Relaxed structures from a DFT study of these cases:
- dicarbonyl(methylcyclopentadienyl)(nitrosyl)molybdenum adsorbed on a full inhibitor layer of acetylacetone (enol) (bound by Hacac + OH* → C5H7O2* + H2O; 3.6 per nm²) on amorphous Al2O3 with 7.2 OH per nm²
- the reaction [C5H7O2]* + Mo(MeCp)(CO)2(NO) → [C5H7O2]Mo(MeCp)(CO)(NO)* + CO (Mo(MeCp)(CO)2(NO) = dicarbonyl(methylcyclopentadienyl)(nitrosyl)molybdenum) at a full inhibitor layer of acetylacetone (enol) (bound by Hacac + OH* → C5H7O2* + H2O; 3.6 per nm²) on amorphous Al2O3 with 7.2 OH per nm²
- the reaction Mo(MeCp)(CO)2(NO) → Mo(MeCp)(CO)(NO)* + CO (Mo(MeCp)(CO)2(NO) = dicarbonyl(methylcyclopentadienyl)(nitrosyl)molybdenum) at a full inhibitor layer of acetylacetone (enol) (bound by Hacac + OH* → C5H7O2* + H2O; 3.6 per nm²) on amorphous Al2O3 with 7.2 OH per nm²
- the reaction O-H* + Mo(MeCp)(CO)2(NO) → O-Mo(CO)2(NO)* + MeCpH (Mo(MeCp)(CO)2(NO) = dicarbonyl(methylcyclopentadienyl)(nitrosyl)molybdenum) at a full inhibitor layer of acetylacetone (enol) (bound by Hacac + OH* → C5H7O2* + H2O; 3.6 per nm²) on amorphous Al2O3 with 7.2 OH per nm²
- dicarbonyl(methylcyclopentadienyl)(nitrosyl)molybdenum adsorbed on a full inhibitor layer of acetylacetone (enol) (bound by Hacac + OH* → C5H7O2* + H2O; 3.6 per nm²), less one molecule per cell, on amorphous Al2O3 with 7.2 OH per nm²
- the reaction O-H* + Mo(MeCp)(CO)2(NO) → O-Mo(CO)2(NO)* + MeCpH (Mo(MeCp)(CO)2(NO) = dicarbonyl(methylcyclopentadienyl)(nitrosyl)molybdenum) at a full inhibitor layer of acetylacetone (enol) (bound by Hacac + OH* → C5H7O2* + H2O; 3.6 per nm²), less one molecule per cell, on amorphous Al2O3 with 7.2 OH per nm²
- the reaction Mo(MeCp)(CO)2(NO) → Mo(MeCp)(CO)(NO)* + CO (Mo(MeCp)(CO)2(NO) = dicarbonyl(methylcyclopentadienyl)(nitrosyl)molybdenum) at a full inhibitor layer of acetylacetone (enol) (bound by Hacac + OH* → C5H7O2* + H2O; 3.6 per nm²), less one molecule per cell, on amorphous Al2O3 with 7.2 OH per nm²
- the reaction [C5H7O2]* + Mo(MeCp)(CO)2(NO) → [C5H7O2]Mo(MeCp)(CO)(NO)* + CO (Mo(MeCp)(CO)2(NO) = dicarbonyl(methylcyclopentadienyl)(nitrosyl)molybdenum) at a full inhibitor layer of acetylacetone (enol) (bound by Hacac + OH* → C5H7O2* + H2O; 3.6 per nm²), less one molecule per cell, on amorphous Al2O3 with 7.2 OH per nm²

They can include metastable forms and reference structures, such as a clean host or a free molecule. Learned potentials proposed many of the starting structures, and made any amorphous part.

A slab (Al36C23H39MoNO67), relaxed in r2SCAN+rVV10 with the first 52 atoms held:
167
Lattice="10.3634 0 0 -0.0736 10.699 0 0 0 32.5" pbc="T T F"
H 0.559 4.656 6
H 9.607 0.713 6.199
H 5.632 10.403 6.731
O 0.467 5.129 6.829
O 9.748 10.666 6.761
H 9.216 6.821 7.071
O 5.081 10.394 7.52
H 5.85 3.325 7.611
H 1.074 0.032 7.696
O 8.667 6.339 7.703
O 9.895 2.857 7.856
O 7.309 9.059 7.923
O 7.394 1.112 8.008
O 5.21 2.731 8.013
O 2.407 3.369 8.13
Al 9.449 4.684 8.081
Al 1.776 5.05 8.104
O 2.843 6.349 8.106
Al 8.641 10.293 8.097
O 1.708 0.529 8.281
Al 1.059 2.227 8.485
Al 5.694 1.061 8.626
O 7.882 4.029 8.639
O 9.609 8.793 8.656
Al 8.473 2.212 8.85
Al 5.698 9.097 8.78
Al 8.071 7.672 8.858
O 3.776 9.044 9.201
Al 3.864 3.176 9.336
O 0.419 4.942 9.326
O 9.387 0.712 9.424
Al 3.141 7.388 9.432
O 4.031 1.361 9.509
O 6.329 7.542 9.528
Al 2.936 10.63 9.5
O 5.972 10.427 9.972
Al 6.879 4.149 10.114
O 0.801 2.328 10.245
O 5.134 4.168 10.174
Al 10.305 8.272 10.16
O 1.593 7.613 10.329
O 9.011 7.104 10.36
O 7.605 2.534 10.503
O 2.728 4.054 10.619
Al 0.226 0.58 10.739
O 4.096 6.629 10.674
Al 0.954 4.024 10.781
O 1.936 10.629 10.955
O 7.274 5.504 11.122
Al 5.875 6.843 11.183
O 9.971 9.604 11.252
Al 4.009 4.947 11.604
Al 8.878 5.953 11.721
Al 5.933 10.12 11.659
O 10.018 4.583 11.9
Al 8.06 1.826 12.067
Al 1.989 7.271 12.073
O 9.746 1.271 12.217
O 6.424 8.425 12.206
O 6.918 0.594 12.549
O 2.497 5.662 12.544
O 4.406 10.454 12.543
O 5.222 5.987 12.625
O 0.258 7.419 12.636
O 4.584 3.512 12.699
Al 2.544 10.382 12.673
Al 10.08 9.118 12.902
O 2.719 8.533 13.088
O 7.758 3.157 13.177
O 2.387 1.356 13.386
O 0.858 10.225 13.544
O 8.606 5.924 13.588
Al 0.402 1.214 13.73
Al 6.08 3.259 13.726
Al 3.55 2.577 13.793
Al 9.575 4.297 13.76
O 0.411 2.977 13.938
Al 7.092 8.405 13.901
O 8.848 8.568 14.03
Al 5.285 0.16 14.095
Al 2.296 5.336 14.264
Al 5.173 6.084 14.33
Al 9.981 6.982 14.399
O 5.093 1.861 14.469
H 1.21 3.262 14.456
O 0.582 5.49 14.475
O 6.623 9.937 14.7
O 2.772 3.776 14.76
O 6.051 4.623 14.835
O 3.514 6.569 14.885
O 6.527 7.078 14.896
Al 2.836 8.316 14.942
O 9.461 1.002 15.039
O 0.972 8.085 15.144
O 3.928 9.856 15.069
O 8.77 4.085 15.423
Al 7.579 5.5 15.383
Al 8.013 0.083 15.535
H 0.633 8.665 15.838
O 7.434 1.7 16.049
H 4.138 9.921 16.018
O 9.097 6.597 16.085
Al 9.126 2.517 16.154
O 0.604 2.521 16.508
H 6.677 1.797 16.633
H 1.043 5.267 16.678
H 3.149 3.114 16.793
O 2.984 8.257 16.834
O 8.448 9.729 16.841
H 3.321 7.352 16.854
H 2.974 1.386 17.017
O 6.909 5.367 17.128
H 1.29 6.962 17.098
C 9.639 6.197 17.226
O 5.866 0.051 17.445
C 0.741 6.064 17.365
C 2.754 2.357 17.476
C 1.279 2.518 17.594
H 4.545 5.915 17.686
H 6.043 8.147 17.931
O 8.824 2.577 18.013
C 8.566 9.911 18.128
C 7.546 5.4 18.221
H 0.28 10.284 18.196
C 8.881 5.808 18.306
H 10.203 8.589 18.337
H 3.24 2.393 18.446
H 0.985 5.771 18.38
C 6.373 0.193 18.573
C 4.638 6.521 18.578
C 9.921 9.596 18.648
C 5.446 7.693 18.709
C 0.673 2.609 18.844
C 9.658 2.555 18.99
C 7.584 10.391 18.958
Mo 3.227 8.387 19.096
H 5.996 4.313 19.206
H 2.746 4.607 19.236
H 9.405 5.639 19.236
H 4.579 0.98 19.459
H 5.971 2.065 19.456
C 6.891 4.876 19.456
N 2.72 10.045 19.539
C 5.652 1.027 19.604
H 1.288 2.545 19.728
H 10.001 9.666 19.73
C 4.034 6.218 19.811
C 1.606 7.735 19.886
O 2.417 0.406 19.953
H 7.59 4.248 19.999
H 7.861 10.504 19.998
C 3.227 5.007 20.128
H 6.623 5.705 20.113
C 5.294 8.143 20.052
H 8.049 2.232 20.382
C 9.12 2.406 20.384
H 3.874 4.22 20.533
O 0.757 7.274 20.549
H 5.774 8.998 20.499
H 5.901 0.749 20.629
C 4.414 7.246 20.731
H 9.623 1.57 20.874
H 2.456 5.215 20.87
H 9.352 3.296 20.975
H 4.136 7.284 21.773
C 3.385 9.957 22.563
O 2.318 9.93 22.925

A slab (Al36C22H39MoNO66), relaxed in r2SCAN+rVV10 with the first 52 atoms held:
165
Lattice="10.3634 0 0 -0.0736 10.699 0 0 0 32.5" pbc="T T F"
H 0.559 4.656 6
H 9.607 0.713 6.199
H 5.632 10.403 6.731
O 0.467 5.129 6.829
O 9.748 10.666 6.761
H 9.216 6.821 7.071
O 5.081 10.394 7.52
H 5.85 3.325 7.611
H 1.074 0.032 7.696
O 8.667 6.339 7.703
O 9.895 2.857 7.856
O 7.309 9.059 7.923
O 7.394 1.112 8.008
O 5.21 2.731 8.013
O 2.407 3.369 8.13
Al 9.449 4.684 8.081
Al 1.776 5.05 8.104
O 2.843 6.349 8.106
Al 8.641 10.293 8.097
O 1.708 0.529 8.281
Al 1.059 2.227 8.485
Al 5.694 1.061 8.626
O 7.882 4.029 8.639
O 9.609 8.793 8.656
Al 8.473 2.212 8.85
Al 5.698 9.097 8.78
Al 8.071 7.672 8.858
O 3.776 9.044 9.201
Al 3.864 3.176 9.336
O 0.419 4.942 9.326
O 9.387 0.712 9.424
Al 3.141 7.388 9.432
O 4.031 1.361 9.509
O 6.329 7.542 9.528
Al 2.936 10.63 9.5
O 5.972 10.427 9.972
Al 6.879 4.149 10.114
O 0.801 2.328 10.245
O 5.134 4.168 10.174
Al 10.305 8.272 10.16
O 1.593 7.613 10.329
O 9.011 7.104 10.36
O 7.605 2.534 10.503
O 2.728 4.054 10.619
Al 0.226 0.58 10.739
O 4.096 6.629 10.674
Al 0.954 4.024 10.781
O 1.936 10.629 10.955
O 7.274 5.504 11.122
Al 5.875 6.843 11.183
O 9.971 9.604 11.252
Al 4.009 4.947 11.604
Al 8.877 5.953 11.72
Al 5.933 10.12 11.659
O 10.017 4.582 11.899
Al 8.059 1.826 12.067
Al 1.99 7.27 12.073
O 9.746 1.272 12.217
O 6.423 8.425 12.204
O 6.917 0.594 12.549
O 2.499 5.661 12.546
O 4.406 10.454 12.541
O 5.224 5.987 12.625
O 0.259 7.419 12.636
O 4.582 3.514 12.703
Al 2.544 10.383 12.673
Al 10.081 9.119 12.902
O 2.718 8.533 13.087
O 7.757 3.156 13.177
O 2.388 1.357 13.386
O 0.859 10.226 13.543
O 8.606 5.924 13.587
Al 0.402 1.214 13.729
Al 6.079 3.261 13.729
Al 3.549 2.578 13.798
Al 9.575 4.297 13.759
O 0.41 2.977 13.94
Al 7.093 8.404 13.899
O 8.848 8.567 14.029
Al 5.285 0.161 14.093
Al 2.298 5.335 14.268
Al 5.175 6.084 14.33
Al 9.984 6.981 14.396
O 5.094 1.861 14.47
H 1.209 3.262 14.459
O 0.583 5.487 14.467
O 6.621 9.935 14.697
O 2.772 3.775 14.771
O 6.052 4.624 14.84
O 3.518 6.571 14.886
O 6.53 7.079 14.896
Al 2.834 8.316 14.941
O 9.458 1.002 15.034
O 0.973 8.084 15.143
O 3.928 9.857 15.065
O 8.769 4.084 15.423
Al 7.581 5.503 15.385
Al 8.013 0.08 15.53
H 0.643 8.625 15.871
O 7.432 1.695 16.049
H 4.134 9.919 16.014
O 9.112 6.592 16.082
Al 9.122 2.515 16.151
O 0.599 2.508 16.509
H 6.676 1.79 16.635
H 1.026 5.17 16.669
H 3.152 3.027 16.816
O 2.981 8.267 16.833
O 8.449 9.724 16.833
H 3.38 7.388 16.856
H 2.944 1.297 16.995
H 1.337 6.871 17.029
O 6.917 5.387 17.134
C 9.662 6.172 17.212
C 0.764 6 17.332
O 5.866 0.041 17.441
C 2.741 2.26 17.478
C 1.268 2.446 17.597
H 4.521 5.889 17.71
H 6 8.141 17.935
O 8.816 2.587 18.01
C 8.566 9.898 18.121
C 7.564 5.407 18.223
H 0.29 10.233 18.182
C 8.908 5.789 18.297
H 10.178 8.55 18.339
H 1.014 5.73 18.352
H 3.223 2.264 18.45
C 6.376 0.183 18.569
C 4.611 6.505 18.597
C 9.916 9.565 18.64
C 5.408 7.686 18.716
C 0.661 2.504 18.848
C 9.643 2.515 18.989
C 7.587 10.382 18.952
Mo 3.185 8.353 19.117
H 6.026 4.32 19.226
H 9.437 5.607 19.221
H 2.755 4.566 19.274
H 5.889 2.063 19.392
H 4.576 0.893 19.503
C 6.91 4.903 19.465
C 5.649 1.014 19.598
H 1.272 2.393 19.73
H 10 9.643 19.721
N 2.699 9.99 19.654
C 4.02 6.202 19.837
C 1.559 7.678 19.874
H 7.616 4.305 20.032
H 7.865 10.492 19.992
H 6.621 5.746 20.096
C 5.266 8.136 20.059
O 2.441 0.325 20.159
C 3.228 4.983 20.164
H 8.018 2.247 20.371
C 9.093 2.394 20.38
O 0.712 7.197 20.527
H 5.746 8.998 20.494
H 5.96 0.799 20.621
H 3.885 4.211 20.578
C 4.398 7.237 20.749
H 9.575 1.555 20.886
H 2.453 5.188 20.902
H 9.34 3.288 20.96
H 4.118 7.284 21.791

A slab (Al36C15H32O64), relaxed in r2SCAN+rVV10 with the first 52 atoms held:
147
Lattice="10.3634 0 0 -0.0736 10.699 0 0 0 30" pbc="T T F"
H 0.559 4.656 6
H 9.607 0.713 6.199
H 5.632 10.403 6.731
O 0.467 5.129 6.829
O 9.748 10.666 6.761
H 9.216 6.821 7.071
O 5.081 10.394 7.52
H 5.85 3.325 7.611
H 1.074 0.032 7.696
O 8.667 6.339 7.703
O 9.895 2.857 7.856
O 7.309 9.059 7.923
O 7.394 1.112 8.008
O 5.21 2.731 8.013
O 2.407 3.369 8.13
Al 9.449 4.684 8.081
Al 1.776 5.05 8.104
O 2.843 6.349 8.106
Al 8.641 10.293 8.097
O 1.708 0.529 8.281
Al 1.059 2.227 8.485
Al 5.694 1.061 8.626
O 7.882 4.029 8.639
O 9.609 8.793 8.656
Al 8.473 2.212 8.85
Al 5.698 9.097 8.78
Al 8.071 7.672 8.858
O 3.776 9.044 9.201
Al 3.864 3.176 9.336
O 0.419 4.942 9.326
O 9.387 0.712 9.424
Al 3.141 7.388 9.432
O 4.031 1.361 9.509
O 6.329 7.542 9.528
Al 2.936 10.63 9.5
O 5.972 10.427 9.972
Al 6.879 4.149 10.114
O 0.801 2.328 10.245
O 5.134 4.168 10.174
Al 10.305 8.272 10.16
O 1.593 7.613 10.329
O 9.011 7.104 10.36
O 7.605 2.534 10.503
O 2.728 4.054 10.619
Al 0.226 0.58 10.739
O 4.096 6.629 10.674
Al 0.954 4.024 10.781
O 1.936 10.629 10.955
O 7.274 5.504 11.122
Al 5.875 6.843 11.183
O 9.971 9.604 11.252
Al 4.009 4.947 11.604
Al 5.901 10.114 11.639
Al 8.884 5.952 11.722
O 10.024 4.573 11.917
Al 8.027 1.829 12.084
Al 2.002 7.263 12.069
O 9.714 1.264 12.224
O 6.43 8.445 12.194
O 4.392 10.482 12.499
O 6.834 0.623 12.557
O 2.496 5.649 12.551
O 5.228 5.988 12.619
O 0.265 7.398 12.614
O 4.557 3.533 12.722
Al 2.546 10.396 12.686
Al 10.098 9.103 12.894
O 2.717 8.539 13.068
O 7.734 3.164 13.189
O 2.353 1.368 13.378
O 8.615 5.921 13.593
O 0.837 10.225 13.577
Al 6.058 3.287 13.743
Al 0.32 1.195 13.766
Al 3.529 2.567 13.804
Al 9.584 4.312 13.779
Al 7.127 8.45 13.878
Al 5.393 0.212 14.007
O 0.359 2.954 14.034
O 8.882 8.524 14.017
Al 2.306 5.319 14.278
Al 5.171 6.113 14.323
Al 10.013 6.989 14.388
O 5.088 1.88 14.47
H 1.203 3.241 14.489
O 0.59 5.486 14.498
O 6.715 9.972 14.693
O 2.731 3.743 14.798
O 6.537 7.115 14.839
O 6.047 4.655 14.851
O 3.517 6.555 14.871
Al 2.894 8.312 14.932
O 4.014 9.883 14.942
O 9.358 1.018 15.073
O 1.001 8.067 15.139
Al 7.572 5.565 15.332
O 8.741 4.143 15.443
H 0.634 8.82 15.623
Al 7.946 0.061 15.807
H 4.17 9.881 15.901
O 7.36 1.773 16.052
Al 9.058 2.546 16.106
O 9.119 6.635 16.087
O 0.518 2.515 16.608
H 6.66 1.978 16.674
O 3.081 8.492 16.74
O 9.121 9.836 16.83
H 0.992 5.158 16.866
H 3.032 2.856 16.962
H 1.289 6.887 16.965
O 6.822 5.691 17.076
H 3.32 7.658 17.148
H 2.763 1.136 17.177
C 9.617 6.234 17.234
O 6.565 10.333 17.211
C 0.72 6.072 17.406
C 2.591 2.117 17.636
C 1.118 2.349 17.714
H 0.791 8.793 17.932
O 8.681 2.665 17.975
C 9.109 9.466 18.062
C 7.409 5.768 18.188
C 8.797 5.924 18.303
C 6.708 9.795 18.347
H 0.968 5.949 18.46
H 3.066 2.136 18.616
H 4.69 9.176 18.558
C 0.085 9.186 18.664
C 7.956 9.381 18.835
C 0.444 2.363 18.944
C 9.426 2.527 19.002
H 0.495 10.144 19.003
C 5.465 9.649 19.169
H 9.262 5.749 19.263
H 5.993 4.715 19.378
C 6.542 5.659 19.404
H 5.8 6.46 19.365
H 5.091 10.644 19.425
H 0.015 8.521 19.525
H 8.03 8.983 19.838
H 1.004 2.232 19.859
H 5.632 9.086 20.086
C 8.715 2.514 20.321
H 7.108 5.737 20.331
H 8.095 1.614 20.374
H 8.043 3.372 20.383
H 9.404 2.521 21.164

A slab (Al36C23H39MoNO67), relaxed in r2SCAN+rVV10 with the first 52 atoms held:
167
Lattice="10.3634 0 0 -0.0736 10.699 0 0 0 32.5" pbc="T T F"
H 0.559 4.656 6
H 9.607 0.713 6.199
H 5.632 10.403 6.731
O 0.467 5.129 6.829
O 9.748 10.666 6.761
H 9.216 6.821 7.071
O 5.081 10.394 7.52
H 5.85 3.325 7.611
H 1.074 0.032 7.696
O 8.667 6.339 7.703
O 9.895 2.857 7.856
O 7.309 9.059 7.923
O 7.394 1.112 8.008
O 5.21 2.731 8.013
O 2.407 3.369 8.13
Al 9.449 4.684 8.081
Al 1.776 5.05 8.104
O 2.843 6.349 8.106
Al 8.641 10.293 8.097
O 1.708 0.529 8.281
Al 1.059 2.227 8.485
Al 5.694 1.061 8.626
O 7.882 4.029 8.639
O 9.609 8.793 8.656
Al 8.473 2.212 8.85
Al 5.698 9.097 8.78
Al 8.071 7.672 8.858
O 3.776 9.044 9.201
Al 3.864 3.176 9.336
O 0.419 4.942 9.326
O 9.387 0.712 9.424
Al 3.141 7.388 9.432
O 4.031 1.361 9.509
O 6.329 7.542 9.528
Al 2.936 10.63 9.5
O 5.972 10.427 9.972
Al 6.879 4.149 10.114
O 0.801 2.328 10.245
O 5.134 4.168 10.174
Al 10.305 8.272 10.16
O 1.593 7.613 10.329
O 9.011 7.104 10.36
O 7.605 2.534 10.503
O 2.728 4.054 10.619
Al 0.226 0.58 10.739
O 4.096 6.629 10.674
Al 0.954 4.024 10.781
O 1.936 10.629 10.955
O 7.274 5.504 11.122
Al 5.875 6.843 11.183
O 9.971 9.604 11.252
Al 4.009 4.947 11.604
Al 5.926 10.105 11.639
Al 8.883 5.956 11.725
O 10.013 4.573 11.909
Al 8.043 1.828 12.072
Al 1.988 7.273 12.071
O 9.726 1.261 12.235
O 6.428 8.428 12.21
O 2.482 5.655 12.529
O 4.402 10.492 12.464
O 6.876 0.602 12.563
O 5.233 5.981 12.63
O 0.241 7.407 12.62
O 4.572 3.518 12.694
Al 2.557 10.375 12.687
Al 10.09 9.113 12.899
O 2.719 8.533 13.066
O 7.74 3.161 13.178
O 2.371 1.363 13.377
O 8.604 5.933 13.596
O 0.848 10.225 13.564
Al 0.397 1.211 13.746
Al 6.064 3.314 13.709
Al 3.543 2.573 13.789
Al 9.561 4.301 13.778
Al 7.097 8.412 13.907
Al 5.349 0.209 13.991
O 0.376 2.966 13.986
O 8.856 8.588 14.046
Al 2.293 5.337 14.253
Al 5.16 6.103 14.341
Al 9.996 6.984 14.394
O 5.118 1.891 14.469
H 1.193 3.267 14.472
O 0.575 5.479 14.484
O 2.749 3.767 14.743
O 6.639 9.953 14.695
O 6.034 4.639 14.867
O 3.507 6.556 14.855
O 6.531 7.088 14.905
O 3.961 9.93 14.892
Al 2.888 8.311 14.967
O 9.472 1.011 15.124
O 0.985 8.066 15.116
O 8.705 4.09 15.433
Al 7.562 5.527 15.408
Al 8.027 0.06 15.548
H 0.658 8.791 15.661
H 4.086 10.011 15.852
O 7.39 1.635 16.107
O 9.123 6.614 16.086
Al 9.075 2.541 16.193
H 6.494 1.925 16.291
O 0.51 2.839 16.607
H 1.199 5.519 16.669
O 3.083 8.485 16.72
H 2.908 3.78 16.914
O 8.23 9.682 16.927
H 1.306 7.201 17.137
O 0.859 0.062 17.166
H 3.057 2.076 17.2
O 6.934 5.435 17.191
C 9.7 6.253 17.214
C 0.81 6.259 17.373
C 2.636 2.997 17.62
O 5.161 10.405 17.582
C 1.157 2.853 17.701
C 1.714 10.356 17.721
H 5.458 7.845 17.77
O 8.727 2.536 18.051
H 3.257 6.294 18.104
C 8.134 9.805 18.213
H 4.718 5.382 18.285
C 7.623 5.444 18.256
C 8.973 5.798 18.292
H 1.057 5.949 18.385
H 9.869 8.589 18.379
C 5.95 0.262 18.462
Mo 3.206 9.375 18.492
H 3.068 3.173 18.601
H 5.987 2.338 18.685
C 4.16 6.22 18.719
C 4.954 7.489 18.658
C 0.539 2.707 18.945
C 7.144 10.489 18.885
H 4.385 1.627 19.007
C 9.253 9.22 19.011
C 5.451 1.501 19.147
C 9.529 2.543 19.052
H 9.515 5.63 19.211
H 6.274 4.226 19.392
H 9.891 10.013 19.411
C 6.987 5.034 19.541
C 1.913 8.36 19.53
H 1.145 2.682 19.84
H 7.469 0.046 19.908
C 5.073 7.98 19.925
H 8.884 8.637 19.855
H 6.44 5.882 19.956
N 3.255 10.356 20.04
H 5.686 1.508 20.212
C 3.858 6.051 20.18
H 5.668 8.833 20.219
H 7.738 4.741 20.269
H 2.076 4.871 20.255
O 1.198 7.809 20.257
C 8.94 2.34 20.418
H 7.856 2.395 20.389
H 3.542 3.973 20.615
C 3.05 4.943 20.749
H 9.238 1.358 20.796
C 4.387 7.094 20.856
O 3.248 0.306 21.033
H 9.334 3.075 21.122
H 2.88 5.089 21.816
H 4.295 7.27 21.92

A slab (Al36C17H31MoNO67), relaxed in r2SCAN+rVV10 with the first 52 atoms held:
153
Lattice="10.3634 0 0 -0.0736 10.699 0 0 0 32.5" pbc="T T F"
H 0.559 4.656 6
H 9.607 0.713 6.199
H 5.632 10.403 6.731
O 0.467 5.129 6.829
O 9.748 10.666 6.761
H 9.216 6.821 7.071
O 5.081 10.394 7.52
H 5.85 3.325 7.611
H 1.074 0.032 7.696
O 8.667 6.339 7.703
O 9.895 2.857 7.856
O 7.309 9.059 7.923
O 7.394 1.112 8.008
O 5.21 2.731 8.013
O 2.407 3.369 8.13
Al 9.449 4.684 8.081
Al 1.776 5.05 8.104
O 2.843 6.349 8.106
Al 8.641 10.293 8.097
O 1.708 0.529 8.281
Al 1.059 2.227 8.485
Al 5.694 1.061 8.626
O 7.882 4.029 8.639
O 9.609 8.793 8.656
Al 8.473 2.212 8.85
Al 5.698 9.097 8.78
Al 8.071 7.672 8.858
O 3.776 9.044 9.201
Al 3.864 3.176 9.336
O 0.419 4.942 9.326
O 9.387 0.712 9.424
Al 3.141 7.388 9.432
O 4.031 1.361 9.509
O 6.329 7.542 9.528
Al 2.936 10.63 9.5
O 5.972 10.427 9.972
Al 6.879 4.149 10.114
O 0.801 2.328 10.245
O 5.134 4.168 10.174
Al 10.305 8.272 10.16
O 1.593 7.613 10.329
O 9.011 7.104 10.36
O 7.605 2.534 10.503
O 2.728 4.054 10.619
Al 0.226 0.58 10.739
O 4.096 6.629 10.674
Al 0.954 4.024 10.781
O 1.936 10.629 10.955
O 7.274 5.504 11.122
Al 5.875 6.843 11.183
O 9.971 9.604 11.252
Al 4.009 4.947 11.604
Al 5.932 10.103 11.638
Al 8.883 5.956 11.736
O 10.034 4.588 11.931
Al 8.046 1.823 12.077
Al 1.98 7.262 12.076
O 9.737 1.263 12.227
O 6.438 8.431 12.208
O 2.472 5.645 12.549
O 4.411 10.49 12.464
O 6.896 0.578 12.569
O 5.226 5.982 12.616
O 0.238 7.416 12.638
O 4.555 3.52 12.695
Al 2.569 10.369 12.685
Al 10.068 9.118 12.888
O 2.733 8.528 13.052
O 7.726 3.141 13.182
O 2.353 1.359 13.355
O 8.628 5.939 13.617
O 0.839 10.208 13.59
Al 0.396 1.218 13.737
Al 6.056 3.29 13.708
Al 3.534 2.563 13.782
Al 9.618 4.335 13.812
Al 7.097 8.43 13.909
Al 5.35 0.209 14
O 0.393 2.973 14.013
O 8.86 8.606 14.062
Al 2.303 5.326 14.284
Al 5.173 6.091 14.323
Al 10.013 7.017 14.444
O 5.103 1.884 14.451
H 1.24 3.253 14.479
O 0.596 5.516 14.564
O 6.631 9.956 14.731
O 2.735 3.74 14.761
O 6.055 4.638 14.82
O 3.523 6.541 14.849
O 6.521 7.098 14.868
Al 2.924 8.288 14.938
O 3.916 9.97 14.874
O 9.44 0.996 15.059
O 1.03 8.105 15.147
H 0.748 9.033 15.182
O 8.752 4.097 15.441
Al 7.572 5.528 15.366
Al 8.033 0.054 15.578
H 3.987 10.022 15.845
O 9.037 6.676 16.095
O 7.447 1.636 16.195
Al 9.122 2.533 16.177
O 0.586 2.425 16.577
O 3.247 8.493 16.682
H 6.74 1.829 16.812
H 3.127 3.009 16.81
O 8.329 9.762 16.996
O 6.822 5.466 17.076
H 1.141 6.12 17.057
H 2.917 1.311 17.215
C 9.468 6.545 17.331
H 0.854 7.808 17.34
C 2.724 2.332 17.567
C 0.529 6.815 17.638
C 1.252 2.541 17.661
O 5.422 10.008 17.801
O 8.807 2.778 18.023
H 0.187 10.347 18.122
C 7.374 5.581 18.206
C 8.43 10.118 18.241
C 8.663 6.109 18.365
Mo 4.079 8.211 18.376
H 3.217 2.492 18.522
C 3.442 6.392 18.699
H 0.721 6.653 18.695
C 9.796 9.996 18.831
C 5.992 10.558 18.787
C 0.64 2.79 18.889
C 9.62 2.845 19.012
O 3.105 5.316 18.959
H 10.001 8.939 19.019
C 7.389 10.577 19.025
H 6.571 3.956 19.246
H 5.591 5.408 19.328
C 6.613 5.042 19.368
H 9.097 6.102 19.355
H 4.179 0.542 19.552
N 5.278 7.948 19.746
C 2.83 8.726 19.745
H 1.251 2.858 19.777
H 9.897 10.526 19.776
C 5.219 0.496 19.863
H 7.747 0.235 20.007
H 5.586 1.5 20.094
H 7.057 5.295 20.326
H 7.997 2.614 20.389
C 9.026 2.964 20.384
O 6.09 7.799 20.596
O 2.063 9.033 20.559
H 9.033 4.01 20.699
H 5.213 10.607 20.782
H 9.614 2.405 21.111
